Relaxed structures from a DFT study of an interstitial O2 molecule in amorphous InGaZnO4

They can include metastable forms and reference structures, such as a clean host or a free molecule. Learned potentials proposed many of the starting structures, and made any amorphous part.

A periodic cell (Ga24In24O98Zn24, net moment 2 μB), relaxed in r2SCAN:
170
Lattice="12.8387 0 0 0 12.8387 0 0 0 12.8387" pbc="T T T"
O 2.438 6.098 0.147
O 12.632 9.393 0.143
In 12.673 12.606 0.157
O 9.805 6.528 0.443
In 6.507 12.218 0.416
O 6.621 3.804 0.481
Zn 3.073 10.578 0.483
Zn 11.368 2.792 0.599
O 9.937 9.678 0.559
O 7.107 10.012 0.552
In 0.81 7.689 0.699
In 8.491 8.19 0.681
In 1.624 2.378 0.843
Zn 9.409 11.544 0.829
Ga 5.194 2.748 0.947
O 2.747 8.576 0.998
O 4.962 6.207 1.11
O 5.394 0.977 1.284
O 1.519 11.659 1.306
O 4.765 11.168 1.439
Zn 8.39 3.623 1.475
O 11.216 11.928 1.546
O 12.604 1.541 1.577
Ga 3.41 5.248 1.615
Zn 11.609 9.995 1.726
O 8.009 12.37 1.89
Zn 10.879 5.982 1.973
O 1.918 4.049 2.096
O 10.488 4.019 2.065
O 12.728 6.689 2.297
O 2.606 1.221 2.415
Zn 4.221 12.76 2.389
O 4.553 3.686 2.48
In 6.202 9.892 2.474
O 7.614 8.2 2.6
Zn 6.076 6.738 2.707
O 7.588 5.241 2.812
Ga 3.08 8.16 2.844
O 7.551 2.39 2.864
Ga 1.674 12.458 2.945
Zn 11.671 0.406 2.958
O 2.814 6.328 3.068
Ga 8.289 0.76 3.22
O 4.857 8.429 3.185
O 1.666 9.091 3.504
O 11.303 9.356 3.527
O 10.121 1.393 3.618
In 0.784 5.236 3.587
O 10.084 6.711 3.573
In 2.968 2.828 3.672
Ga 10.637 3.198 3.703
In 6.282 3.829 3.709
Zn 9.316 8.455 3.692
Zn 12.791 8.152 3.821
O 3.181 11.934 3.983
O 0.307 12.723 4.074
Ga 8.756 5.675 4.185
O 12.343 3.631 4.269
O 5.359 5.728 4.355
O 6.088 10.584 4.409
O 9.341 3.989 4.787
O 8.213 12.66 4.789
O 4.354 1.973 4.944
O 2.314 4.38 4.852
Zn 2.24 10.265 4.903
Ga 3.564 5.78 4.967
O 0.086 6.663 5.015
Zn 5.074 8.994 5.152
O 8.994 9.495 5.225
Zn 4.167 0.049 5.421
O 3.389 7.516 5.471
In 10.958 10.072 5.541
Zn 9.771 0.677 5.702
Ga 7.097 11.458 5.658
O 6.672 3.776 5.777
O 8.18 6.355 5.799
O 10.965 12.086 5.829
O 0.613 10.366 5.993
O 3.697 10.043 6.228
In 0.116 12.408 6.206
In 12.566 3.225 6.306
Ga 8.418 3.339 6.261
In 6.157 6.086 6.415
O 5.863 12.763 6.39
O 10.726 2.361 6.485
O 6.12 8.169 6.545
O 0.723 1.489 6.679
In 4.79 3.049 6.667
O 4.208 5.067 6.727
Zn 8.031 8.705 6.684
Ga 12.754 6.522 6.786
O 8.419 1.582 6.961
O 2.812 12.692 6.955
O 0.7 4.807 7.157
O 11.463 8.942 7.207
O 7.415 10.575 7.272
Zn 9.327 6.072 7.376
In 3.09 8.18 7.359
Ga 6.847 0.858 7.641
O 11.234 5.955 7.713
O 0.993 7.735 7.681
Ga 3.311 11.116 7.685
Ga 2.065 1.252 7.9
O 3.102 2.726 7.876
O 8.717 4.241 7.852
Ga 0.266 9.727 7.858
O 6.026 2.426 8.2
O 12.586 11.533 8.225
In 2.39 4.611 8.336
O 8.854 7.74 8.279
Zn 6 9.727 8.29
In 10.026 2.281 8.45
O 2.147 9.9 8.486
O 6.253 5.953 8.606
O 2.996 6.488 8.839
O 4.591 8.503 8.9
Zn 10.527 8.726 8.9
O 4.566 11.157 9
O 11.952 3.16 9.091
O 7.127 0.003 9.21
Ga 11.779 5.001 9.198
In 7.004 3.966 9.313
O 10.317 0.459 9.447
Ga 4.759 6.71 9.394
O 1.338 0.761 9.507
Ga 1.082 7.549 9.618
Ga 11.413 11.833 9.569
O 0.564 5.757 9.725
O 12.652 8.946 9.715
O 10.077 10.501 9.764
Zn 5.349 12.62 10.014
O 8.743 2.702 10.065
O 7.14 9.399 10.074
In 8.161 11.292 10.058
In 8.036 7.392 10.171
Zn 3.537 9.781 10.204
O 2.202 3.643 10.346
O 3.954 1.025 10.575
O 5.277 3.972 10.595
O 10.638 5.222 10.615
In 0.205 2.183 10.662
O 7.758 5.347 10.839
Ga 2.417 0.043 10.88
Ga 3.849 2.89 10.92
O 10.044 8.038 10.859
O 6.431 1.723 11.087
O 2.069 8.198 11.07
O 4.6 6.558 11.192
Zn 0.754 9.958 11.236
O 12.153 11.403 11.265
In 9.545 1.203 11.369
Zn 9.211 4.163 11.377
O 2.437 11.114 11.358
O 6.123 11.469 11.391
In 1.217 5.104 11.643
Zn 10.877 9.761 11.646
Ga 10.849 6.649 11.765
Ga 6.234 9.508 11.777
O 11.551 1.294 11.861
O 4.432 9.253 11.931
O 8.752 12.227 11.929
O 1.438 0.961 12.128
O 7.083 1.543 12.107
O 7.051 7.643 12.09
In 6.068 5.486 12.207
O 12.597 6.538 12.199
Ga 3.528 7.621 12.277
O 0.212 3.489 12.402
O 9.463 2.87 12.785
O 3.619 3.049 12.793

A periodic cell (Ga24In24O98Zn24, net moment 2 μB), relaxed in HSE06:
170
Lattice="12.8387 0 0 0 12.8387 0 0 0 12.8387" pbc="T T T"
O 2.446 6.101 0.122
O 12.636 9.38 0.154
In 12.677 12.619 0.159
O 9.831 6.574 0.45
O 6.612 3.794 0.474
Zn 3.042 10.579 0.497
In 6.457 12.193 0.467
Zn 11.379 2.81 0.595
O 9.921 9.703 0.56
O 7.082 10.019 0.579
In 0.807 7.681 0.702
In 8.497 8.208 0.687
In 1.623 2.384 0.845
Zn 9.408 11.579 0.812
Ga 5.187 2.746 0.954
O 2.738 8.564 0.986
O 4.971 6.174 1.095
O 5.373 0.973 1.285
O 1.507 11.682 1.325
Zn 8.388 3.603 1.459
O 4.742 11.16 1.462
O 11.221 11.938 1.534
O 12.608 1.55 1.572
Ga 3.407 5.253 1.6
Zn 11.596 10.006 1.728
O 8.007 12.405 1.864
Zn 10.87 5.979 1.982
O 10.488 4.012 2.073
O 1.931 4.053 2.086
O 12.739 6.676 2.295
O 2.589 1.239 2.427
Zn 4.195 12.761 2.398
O 4.564 3.675 2.488
In 6.184 9.862 2.481
O 7.617 8.194 2.586
Zn 6.078 6.718 2.694
O 7.595 5.231 2.825
Ga 3.078 8.151 2.833
Zn 11.666 0.414 2.945
O 7.547 2.388 2.858
Ga 1.654 12.488 2.96
O 2.817 6.325 3.053
Ga 8.285 0.763 3.218
O 4.851 8.413 3.178
O 1.678 9.081 3.509
O 11.316 9.348 3.536
O 10.116 1.393 3.62
In 0.788 5.229 3.579
O 10.079 6.689 3.587
In 2.982 2.841 3.665
Ga 10.636 3.195 3.707
In 6.291 3.829 3.699
Zn 9.311 8.431 3.698
Zn 12.804 8.139 3.829
O 3.157 11.959 3.994
O 0.287 12.74 4.085
Ga 8.761 5.649 4.2
O 12.342 3.631 4.266
O 5.359 5.716 4.343
O 6.084 10.571 4.395
O 9.342 3.965 4.8
O 2.31 4.384 4.826
O 8.201 12.655 4.777
Zn 2.237 10.273 4.903
O 4.319 1.978 4.963
Ga 3.568 5.775 4.957
O 0.094 6.639 5.016
Zn 5.068 8.981 5.157
O 9.007 9.456 5.233
Zn 4.144 0.068 5.449
O 3.386 7.501 5.476
In 10.942 10.068 5.535
Ga 7.068 11.467 5.645
Zn 9.765 0.67 5.697
O 6.661 3.751 5.753
O 8.175 6.309 5.81
O 10.951 12.068 5.834
O 0.626 10.396 6.006
O 3.691 10.028 6.233
In 0.085 12.411 6.211
In 12.588 3.193 6.28
Ga 8.394 3.339 6.266
In 6.149 6.07 6.398
O 5.871 12.784 6.381
O 10.762 2.336 6.502
O 6.122 8.134 6.52
O 0.74 1.467 6.682
In 4.788 3.047 6.668
O 4.209 5.048 6.694
Zn 8.01 8.703 6.686
Ga 12.775 6.481 6.785
O 8.429 1.584 6.958
O 2.846 12.69 7.001
O 0.698 4.765 7.165
O 11.464 8.987 7.21
O 7.378 10.561 7.237
Zn 9.329 6.071 7.389
In 3.082 8.161 7.355
Ga 6.858 0.861 7.642
O 11.246 5.951 7.711
O 0.988 7.716 7.676
Ga 3.303 11.091 7.691
Ga 2.073 1.247 7.911
O 3.104 2.725 7.878
O 8.717 4.231 7.85
Ga 0.262 9.747 7.856
O 6.045 2.437 8.179
O 12.591 11.55 8.237
In 2.388 4.597 8.337
O 8.847 7.736 8.301
Zn 5.994 9.74 8.31
In 10.035 2.296 8.442
O 2.139 9.877 8.478
O 6.221 5.906 8.568
O 3.008 6.461 8.815
O 4.589 8.483 8.875
Zn 10.514 8.758 8.889
O 4.547 11.13 9.014
O 11.936 3.173 9.139
Ga 11.78 5.011 9.206
O 7.108 12.82 9.199
In 6.995 3.979 9.3
O 10.353 0.492 9.446
Ga 4.762 6.696 9.374
O 1.353 0.785 9.526
Ga 1.066 7.559 9.605
Ga 11.411 11.843 9.573
O 0.564 5.768 9.728
O 12.654 8.958 9.71
O 10.062 10.529 9.757
Zn 5.338 12.587 10.021
O 8.745 2.706 10.054
O 7.146 9.425 10.088
In 8.159 11.317 10.097
In 8.066 7.426 10.204
Zn 3.52 9.757 10.205
O 2.215 3.655 10.348
O 3.965 1.022 10.597
O 5.285 3.96 10.598
O 10.631 5.266 10.609
In 0.212 2.189 10.669
O 7.741 5.374 10.824
Ga 2.422 0.053 10.897
Ga 3.851 2.89 10.926
O 10.058 8.063 10.868
O 2.085 8.2 11.036
O 6.469 1.725 11.128
O 4.627 6.575 11.177
Zn 0.743 9.963 11.239
Zn 9.21 4.182 11.34
O 12.145 11.41 11.274
In 9.59 1.23 11.352
O 2.429 11.122 11.367
O 6.15 11.486 11.423
In 1.223 5.109 11.632
Zn 10.867 9.788 11.651
Ga 10.865 6.675 11.77
Ga 6.237 9.511 11.787
O 11.577 1.302 11.864
O 4.439 9.25 11.924
O 8.806 12.263 11.901
O 1.443 0.966 12.141
O 7.11 1.534 12.118
O 7.079 7.674 12.093
In 6.051 5.455 12.183
O 12.612 6.541 12.194
Ga 3.525 7.622 12.25
O 0.234 3.497 12.394
O 9.482 2.896 12.757
O 3.62 3.048 12.796

A periodic cell (Ga24In24O98Zn24, charge -1, net moment 1 μB), relaxed in r2SCAN:
170
Lattice="12.8387 0 0 0 12.8387 0 0 0 12.8387" pbc="T T T"
O 12.63 9.384 0.144
In 12.62 12.628 0.146
O 2.422 6.077 0.161
In 6.547 12.376 0.315
O 9.76 6.542 0.472
Zn 3.068 10.588 0.477
Zn 11.324 2.779 0.577
O 6.631 3.953 0.565
O 9.967 9.7 0.588
O 7.122 10.045 0.552
In 0.795 7.676 0.702
In 8.509 8.255 0.727
In 1.601 2.384 0.82
Ga 5.213 2.782 0.761
Zn 9.397 11.556 0.854
O 2.728 8.575 1.009
O 4.926 6.34 1.217
O 5.415 1.062 1.288
O 1.492 11.649 1.293
O 4.763 11.233 1.384
Zn 8.422 3.644 1.501
O 12.578 1.545 1.565
Ga 3.408 5.26 1.638
O 11.209 11.933 1.571
Zn 11.64 10.008 1.744
O 7.986 12.402 1.883
Zn 10.874 5.991 1.98
O 1.901 4.041 2.092
O 10.478 4.026 2.092
O 12.724 6.688 2.325
Zn 4.227 12.816 2.335
O 2.591 1.215 2.378
O 4.533 3.711 2.385
In 6.177 9.978 2.447
O 7.596 8.261 2.63
O 7.575 5.3 2.839
Zn 6.069 6.829 2.812
Ga 3.068 8.163 2.849
O 7.586 2.428 2.89
Ga 1.684 12.436 2.93
Zn 11.681 0.417 2.972
O 2.794 6.333 3.089
Ga 8.285 0.775 3.225
O 4.831 8.503 3.21
O 1.655 9.087 3.523
O 11.312 9.352 3.544
O 10.127 1.403 3.629
In 2.995 2.824 3.627
In 6.25 3.857 3.641
In 0.787 5.22 3.6
O 10.076 6.728 3.584
Ga 10.64 3.209 3.736
Zn 9.308 8.472 3.711
Zn 12.79 8.131 3.849
O 3.193 11.924 3.961
O 0.324 12.716 4.07
Ga 8.755 5.686 4.209
O 12.345 3.635 4.309
O 5.341 5.744 4.377
O 6.098 10.599 4.407
O 9.344 4.007 4.816
O 2.342 4.353 4.842
O 8.226 12.649 4.781
O 4.369 1.957 4.903
Zn 2.242 10.251 4.924
Ga 3.554 5.772 5.001
O 0.108 6.638 5.041
Zn 5.081 9.022 5.161
O 8.994 9.511 5.245
Zn 4.177 0.029 5.401
O 3.366 7.494 5.518
In 10.97 10.057 5.563
Zn 9.788 0.685 5.691
O 6.642 3.782 5.723
Ga 7.124 11.437 5.662
O 8.172 6.384 5.812
O 10.966 12.075 5.801
O 0.611 10.355 6.012
O 3.698 10.015 6.24
In 0.109 12.395 6.202
Ga 8.363 3.341 6.253
In 12.58 3.23 6.359
O 5.87 12.738 6.376
O 10.752 2.34 6.491
In 6.16 6.087 6.453
In 4.798 3.022 6.646
O 6.11 8.179 6.558
O 0.712 1.466 6.684
Zn 8.041 8.692 6.699
O 4.224 5.053 6.763
Ga 12.822 6.462 6.816
O 8.422 1.575 6.924
O 2.813 12.652 6.944
O 0.79 4.776 7.198
O 11.462 8.946 7.238
O 7.408 10.555 7.291
Zn 9.339 6.041 7.377
In 3.13 8.135 7.421
Ga 6.868 0.821 7.622
O 11.258 5.886 7.672
O 1.007 7.725 7.701
Ga 3.329 11.09 7.695
O 3.104 2.649 7.822
O 8.67 4.24 7.833
Ga 2.051 1.199 7.897
Ga 0.269 9.72 7.883
O 6.057 2.388 8.145
O 12.56 11.528 8.231
O 8.882 7.721 8.276
Zn 5.989 9.641 8.306
In 9.99 2.298 8.436
In 2.504 4.535 8.385
O 2.161 9.883 8.506
O 6.331 6.018 8.642
O 2.951 6.445 8.929
Zn 10.523 8.725 8.927
O 4.598 8.387 8.972
O 4.593 11.108 8.999
O 11.902 3.17 9.099
O 7.128 0.015 9.217
Ga 11.736 5.007 9.226
O 10.256 0.463 9.438
In 6.881 3.915 9.377
O 1.309 0.726 9.502
Ga 4.737 6.507 9.485
Ga 1.094 7.532 9.634
Ga 11.381 11.857 9.572
O 12.666 8.943 9.732
O 0.48 5.789 9.79
O 10.066 10.503 9.764
O 4.782 4.137 9.92
O 8.709 2.756 10.028
Zn 5.355 12.63 10.004
In 7.981 7.349 10.125
O 7.135 9.367 10.082
In 8.142 11.28 10.051
Zn 3.562 9.745 10.213
O 2.029 3.552 10.327
O 3.938 1.009 10.542
O 10.54 5.271 10.594
In 0.157 2.17 10.652
Ga 3.78 2.891 10.799
Ga 2.399 0.032 10.875
O 7.639 5.322 10.887
O 10.009 8.052 10.877
O 2.054 8.166 11.115
Zn 0.749 9.962 11.247
O 4.65 6.511 11.305
O 12.14 11.406 11.262
In 9.389 1.226 11.354
Zn 9.147 4.173 11.369
O 2.441 11.101 11.352
O 6.112 11.446 11.365
O 6.264 2.347 11.523
Zn 10.855 9.782 11.648
In 1.176 5.086 11.659
O 7.049 1.318 11.792
O 11.461 1.293 11.835
Ga 10.804 6.661 11.785
Ga 6.231 9.548 11.791
O 8.763 12.177 11.935
O 4.436 9.235 11.954
O 1.407 0.952 12.119
O 7.102 7.681 12.125
O 12.528 6.475 12.29
Ga 3.523 7.608 12.306
O 0.162 3.475 12.417
In 6.203 5.741 12.455
O 3.607 3.107 12.675
O 9.423 2.898 12.785

A periodic cell (Ga24In24O98Zn24, charge -1, net moment 1 μB), relaxed in HSE06:
170
Lattice="12.8387 0 0 0 12.8387 0 0 0 12.8387" pbc="T T T"
O 2.443 6.089 0.12
In 12.608 12.616 0.143
O 12.715 9.396 0.22
O 9.827 6.583 0.45
Zn 2.995 10.589 0.499
In 6.418 12.277 0.458
Zn 11.341 2.795 0.577
O 6.608 3.886 0.55
O 9.935 9.668 0.596
O 7.086 10.042 0.586
In 0.822 7.664 0.712
In 8.484 8.207 0.703
In 1.598 2.371 0.836
Ga 5.224 2.709 0.846
Zn 9.363 11.534 0.861
O 2.752 8.563 0.995
O 4.949 6.236 1.09
O 1.474 11.697 1.326
O 5.373 1 1.421
Zn 8.4 3.611 1.446
O 4.712 11.183 1.445
O 12.573 1.547 1.561
Ga 3.419 5.244 1.6
O 11.196 11.925 1.553
Zn 11.621 9.995 1.723
O 7.986 12.391 1.883
Zn 10.86 5.981 1.984
O 10.478 4.019 2.087
O 1.909 4.052 2.069
O 12.733 6.666 2.297
O 2.548 1.239 2.427
O 4.549 3.689 2.427
Zn 4.172 12.76 2.435
In 6.172 9.904 2.467
O 7.608 8.221 2.602
Zn 6.074 6.749 2.696
O 7.596 5.27 2.835
Ga 3.081 8.153 2.837
Zn 11.646 0.412 2.943
O 7.581 2.414 2.87
O 2.813 6.326 3.046
Ga 1.623 12.492 2.961
Ga 8.272 0.768 3.218
O 4.85 8.443 3.181
O 1.678 9.079 3.517
O 11.316 9.348 3.545
O 10.108 1.393 3.632
In 2.995 2.85 3.628
In 6.274 3.852 3.637
In 0.782 5.216 3.575
O 10.077 6.699 3.594
Ga 10.621 3.195 3.715
Zn 9.306 8.441 3.703
Zn 12.802 8.133 3.826
O 3.129 11.966 4.007
O 0.261 12.739 4.092
Ga 8.76 5.655 4.211
O 12.331 3.628 4.273
O 5.348 5.731 4.326
O 6.078 10.59 4.394
O 9.346 3.976 4.823
O 2.317 4.382 4.81
O 8.19 12.662 4.782
Ga 3.561 5.784 4.948
Zn 2.237 10.274 4.912
O 4.293 1.978 4.96
O 0.095 6.633 5.013
Zn 5.074 8.994 5.154
O 9.006 9.457 5.249
Zn 4.124 0.077 5.462
O 3.38 7.514 5.464
In 10.947 10.06 5.54
Zn 9.757 0.672 5.705
O 6.631 3.754 5.708
Ga 7.057 11.478 5.654
O 8.167 6.314 5.817
O 10.934 12.059 5.852
O 0.629 10.406 6.013
O 3.7 10.041 6.24
In 0.069 12.415 6.218
In 12.579 3.19 6.286
Ga 8.347 3.346 6.257
In 6.143 6.07 6.399
O 5.855 12.785 6.39
O 10.77 2.306 6.515
O 6.119 8.139 6.518
In 4.764 3.071 6.649
O 0.743 1.467 6.676
O 4.204 5.072 6.681
Zn 8.007 8.707 6.703
Ga 12.771 6.488 6.783
O 8.404 1.593 6.946
O 2.85 12.696 7.025
O 0.692 4.765 7.158
O 11.491 8.956 7.191
O 7.363 10.572 7.253
Zn 9.313 6.054 7.4
In 3.092 8.16 7.351
Ga 6.835 0.874 7.648
O 11.241 5.959 7.708
O 1.008 7.705 7.668
Ga 3.321 11.096 7.709
O 8.695 4.224 7.841
Ga 2.065 1.254 7.92
O 3.087 2.739 7.873
Ga 0.268 9.748 7.862
O 6.017 2.451 8.159
O 12.584 11.552 8.238
O 8.851 7.729 8.301
Zn 5.974 9.735 8.323
In 10.004 2.318 8.444
In 2.35 4.592 8.378
O 2.145 9.879 8.475
O 6.222 5.893 8.567
O 3.001 6.452 8.828
O 4.577 8.471 8.871
Zn 10.536 8.734 8.878
O 4.553 11.142 9.043
O 11.905 3.198 9.148
O 7.104 0.037 9.228
Ga 11.762 5.035 9.217
O 10.314 0.514 9.434
In 6.96 3.929 9.363
Ga 4.761 6.675 9.375
O 1.314 0.795 9.522
Ga 11.367 11.866 9.542
Ga 1.095 7.552 9.6
O 10.035 10.528 9.619
O 0.562 5.763 9.729
O 12.661 8.934 9.687
O 8.72 2.736 10.047
In 8.13 11.307 10.045
O 7.131 9.408 10.076
Zn 5.353 12.629 10.069
In 8.057 7.424 10.204
Zn 3.494 9.762 10.221
O 2.187 3.641 10.357
O 3.928 1.01 10.581
O 5.204 4.021 10.561
O 10.598 5.34 10.595
In 0.135 2.168 10.675
O 7.724 5.382 10.832
Ga 2.379 0.046 10.889
Ga 3.843 2.877 10.918
O 10.026 8.124 10.881
O 2.088 8.195 11.043
O 4.64 6.608 11.181
Zn 9.215 4.201 11.333
Zn 0.658 9.93 11.268
O 12.085 11.39 11.252
In 9.435 1.196 11.367
O 2.378 11.118 11.364
O 6.18 11.472 11.417
In 1.206 5.098 11.641
Zn 10.615 9.988 11.6
O 6.415 1.983 11.712
Ga 10.859 6.744 11.773
Ga 6.235 9.536 11.795
O 9.083 12.016 11.81
O 11.481 1.289 11.855
O 4.435 9.267 11.927
O 1.383 0.954 12.13
O 7.295 1.127 12.133
O 7.076 7.687 12.103
In 6.051 5.489 12.196
O 12.604 6.551 12.191
Ga 3.538 7.63 12.269
O 0.198 3.488 12.388
O 9.472 2.929 12.75
O 3.6 3.015 12.782

A periodic cell (Ga24In24O98Zn24, charge -2), relaxed in r2SCAN:
170
Lattice="12.8387 0 0 0 12.8387 0 0 0 12.8387" pbc="T T T"
O 2.422 6.11 0.171
O 12.594 9.385 0.189
In 6.639 12.181 0.166
In 12.656 12.61 0.207
O 6.712 3.852 0.522
O 9.828 6.629 0.492
O 7.051 9.955 0.459
Zn 3.055 10.607 0.491
O 5.504 1.023 0.612
Zn 11.392 2.794 0.617
In 0.838 7.708 0.693
In 8.464 8.259 0.697
O 9.887 9.794 0.661
In 1.651 2.377 0.855
Ga 5.243 2.799 0.878
O 4.916 6.44 0.997
O 2.76 8.618 0.991
Zn 9.376 11.672 1.098
O 4.775 11.245 1.308
O 1.492 11.64 1.324
Zn 8.505 3.58 1.447
O 12.641 1.56 1.578
Ga 3.42 5.311 1.608
O 11.224 11.976 1.657
Zn 11.613 10.035 1.769
Zn 4.39 0.137 2.014
Zn 10.891 6.036 2.014
O 1.927 4.041 2.108
O 10.513 4.072 2.06
O 7.684 12.049 2.089
O 2.712 1.17 2.347
O 4.573 3.981 2.314
O 12.753 6.709 2.304
In 6.259 10.119 2.482
O 7.628 8.345 2.633
Zn 6.068 6.889 2.685
O 7.631 5.363 2.766
Ga 3.098 8.246 2.841
O 7.844 2.386 2.886
O 2.848 6.406 3.042
Ga 1.816 12.408 2.966
Zn 11.796 0.477 3.05
O 4.874 8.574 3.15
O 5.238 2.011 3.192
Ga 7.606 0.621 3.311
O 1.639 9.085 3.518
O 5.656 0.652 3.589
In 3.152 2.804 3.63
In 6.392 3.871 3.569
In 0.86 5.251 3.585
O 10.094 6.82 3.6
O 11.3 9.406 3.579
Ga 10.644 3.257 3.712
Zn 9.315 8.579 3.716
O 10.37 1.472 3.788
Zn 12.768 8.156 3.827
O 3.172 11.75 4.035
O 0.447 12.736 4.111
Ga 8.761 5.767 4.176
O 12.35 3.753 4.276
O 5.447 5.819 4.309
O 6.148 10.56 4.521
O 9.351 4.099 4.788
O 2.442 4.411 4.774
O 8.232 12.634 4.828
Ga 3.647 5.814 4.908
Zn 2.205 10.264 4.938
O 0.139 6.679 5.025
Zn 5.061 9.013 5.153
Zn 4.276 12.828 5.243
O 9.007 9.588 5.301
O 3.67 1.84 5.389
O 3.458 7.538 5.455
Zn 9.832 0.741 5.555
In 11.003 10.151 5.596
O 6.649 3.701 5.664
O 8.185 6.429 5.811
Ga 7.159 11.439 5.756
O 11.035 12.16 5.919
O 0.561 10.32 6.028
Ga 8.413 3.333 6.21
In 0.232 12.416 6.243
In 12.535 3.235 6.265
O 3.673 9.99 6.292
In 6.176 6.105 6.413
O 10.657 2.503 6.521
O 5.853 12.703 6.452
In 4.704 3.082 6.63
O 6.168 8.225 6.585
O 4.282 5.118 6.67
Zn 8.113 8.646 6.702
O 0.614 1.532 6.835
Ga 12.774 6.465 6.782
O 8.411 1.581 6.927
O 2.566 12.587 6.99
O 0.736 4.773 7.125
In 3.014 8.137 7.341
O 11.412 8.977 7.265
Zn 9.346 6.022 7.366
O 7.475 10.59 7.444
Ga 6.815 0.925 7.608
O 11.249 5.885 7.689
O 0.946 7.698 7.716
Ga 3.254 11.094 7.713
O 8.636 4.244 7.825
Ga 2.084 1.279 7.89
Ga 0.228 9.719 7.905
O 5.986 2.481 8.131
O 3.137 2.74 8.051
Zn 5.906 9.559 8.195
O 8.926 7.694 8.288
O 12.565 11.515 8.295
In 9.979 2.265 8.448
In 2.279 4.555 8.463
O 2.098 9.852 8.518
O 6.239 5.945 8.616
O 2.964 6.423 8.817
O 4.488 8.44 8.886
Zn 10.542 8.735 8.982
O 4.544 11.117 8.989
O 7.126 0.156 9.232
O 11.877 3.168 9.2
Ga 11.741 5.002 9.236
In 6.971 3.929 9.316
Ga 4.717 6.666 9.382
O 10.273 0.465 9.473
O 1.354 0.783 9.528
In 7.989 11.155 9.569
Ga 11.359 11.837 9.595
O 0.554 5.717 9.744
Ga 1.07 7.531 9.66
O 12.609 8.905 9.754
O 9.964 10.548 9.778
O 7.081 9.212 9.938
Zn 5.35 12.609 9.976
O 8.692 2.698 10.07
In 8.056 7.314 10.146
Zn 3.47 9.712 10.216
O 2.205 3.626 10.438
O 3.978 0.972 10.595
O 10.565 5.358 10.59
In 0.183 2.144 10.692
O 5.373 3.814 10.704
O 7.757 5.317 10.812
Ga 2.411 0.025 10.886
Ga 3.872 2.829 10.948
O 10.011 8.121 10.926
O 2.058 8.166 11.103
O 4.577 6.456 11.17
O 6.282 11.338 11.15
Zn 9.23 4.175 11.338
Zn 0.692 9.934 11.275
O 12.068 11.376 11.306
In 9.491 1.209 11.379
O 2.399 11.089 11.364
In 1.213 5.091 11.689
Ga 6.258 9.43 11.673
Zn 10.737 9.869 11.729
Ga 10.848 6.73 11.805
O 11.527 1.243 11.872
O 4.463 9.191 11.87
O 1.437 0.935 12.15
O 7.09 7.587 12.072
In 6.112 5.49 12.212
O 12.597 6.543 12.205
O 8.641 12.464 12.291
O 0.191 3.476 12.409
Ga 3.668 7.562 12.394
O 9.527 2.914 12.736
O 3.599 3.062 12.801
